Relaxed point defects in Ti4CuN2 (Cmcm)

Each is one defect in a periodic cell, named by the atoms that it adds and removes. Nearby atoms may have rearranged, and its site needn't be the most stable one. Unless it was free, the lattice is the bulk crystal's, which may come from another functional.

One N vacancy (Cu14N27Ti56), relaxed in r2SCAN:
97
Lattice="0 -10.2415 0 0 0 10.7559 -10.675 5.1207 0" pbc="T T T"
Ti 0 -10.232 0.006
Ti -4.577 -5.12 0.003
Ti -6.098 0 0.003
N -3.044 -6.476 0.65
N -7.631 -1.355 0.65
N -6.101 -6.486 0.653
N -4.574 -1.365 0.653
N -1.524 -1.373 0.653
N -9.151 3.748 0.653
Ti -4.563 -7.775 1.137
Ti -6.112 -2.654 1.137
Ti -3.051 -2.66 1.144
Ti 0 -2.679 1.133
Ti -7.624 2.461 1.144
Ti -1.535 -7.825 1.15
Ti -9.14 -2.704 1.15
Cu 0 -9.065 2.682
Ti -6.101 -5.928 2.689
Ti -3.028 -5.922 2.68
Cu -7.623 -3.958 2.685
Cu -4.584 -3.956 2.683
Cu -1.51 -3.957 2.686
Ti -7.647 -0.802 2.68
Ti -4.574 -0.807 2.689
Ti -1.522 -0.807 2.686
Cu -9.165 1.164 2.686
Cu -6.091 1.164 2.683
Cu -3.052 1.163 2.685
Ti -9.153 4.314 2.686
Ti 0 -5.922 2.763
Ti -4.571 -7.783 4.235
Ti -1.528 -7.794 4.248
Ti -9.147 -2.673 4.248
Ti -6.104 -2.662 4.235
Ti -3.051 -2.667 4.23
Ti 0 -2.666 4.238
Ti -7.624 2.454 4.23
N -6.096 -6.491 4.724
N -3.05 -6.493 4.73
N 0 -6.501 4.75
N -7.625 -1.373 4.73
N -4.579 -1.371 4.724
N -1.526 -1.373 4.726
N -9.149 3.748 4.726
Ti -7.621 -5.122 5.374
Ti -4.572 -5.119 5.377
Ti -1.528 -5.124 5.391
Ti -9.147 -0.004 5.391
Ti -6.103 0.001 5.377
Ti -3.054 -0.002 5.374
Ti 0 -0.005 5.376
N -1.526 -8.877 6.036
N -9.149 -3.756 6.036
N -3.051 -3.753 6.024
N -6.102 -3.75 6.026
N 0 -3.748 6.035
N -7.624 1.368 6.024
N -4.573 1.371 6.026
Ti -3.049 -7.577 6.525
Ti 0 -7.587 6.532
Ti -7.626 -2.456 6.525
Ti -4.575 -2.458 6.512
Ti -1.528 -2.457 6.513
Ti -9.147 2.663 6.513
Ti -6.1 2.663 6.512
Ti -1.53 -9.45 8.072
Cu -7.613 -6.289 8.065
Cu -4.585 -6.283 8.066
Cu -1.515 -6.277 8.066
Ti -9.145 -4.329 8.072
Ti -6.1 -4.303 8.07
Ti -3.056 -4.311 8.062
Ti 0 -4.306 8.082
Cu -9.16 -1.156 8.066
Cu -6.09 -1.163 8.066
Cu -3.062 -1.168 8.065
Cu 0 -1.171 8.06
Ti -7.619 0.81 8.062
Ti -4.575 0.818 8.07
Ti -3.031 -7.565 9.622
Ti 0 -7.613 9.6
Ti -4.575 -2.455 9.62
Ti -7.644 -2.444 9.622
Ti -1.519 -2.442 9.619
Ti -9.156 2.679 9.619
Ti -6.1 2.666 9.62
N -1.534 -8.889 10.103
N -9.141 -3.768 10.103
N 0 -3.795 10.127
N -6.106 -3.744 10.103
N -3.064 -3.748 10.104
N -7.611 1.373 10.104
N -4.569 1.377 10.103
Ti -1.605 -5.074 10.716
Ti -9.07 0.047 10.716
Ti -7.627 -5.115 10.752
Ti -3.047 0.006 10.752
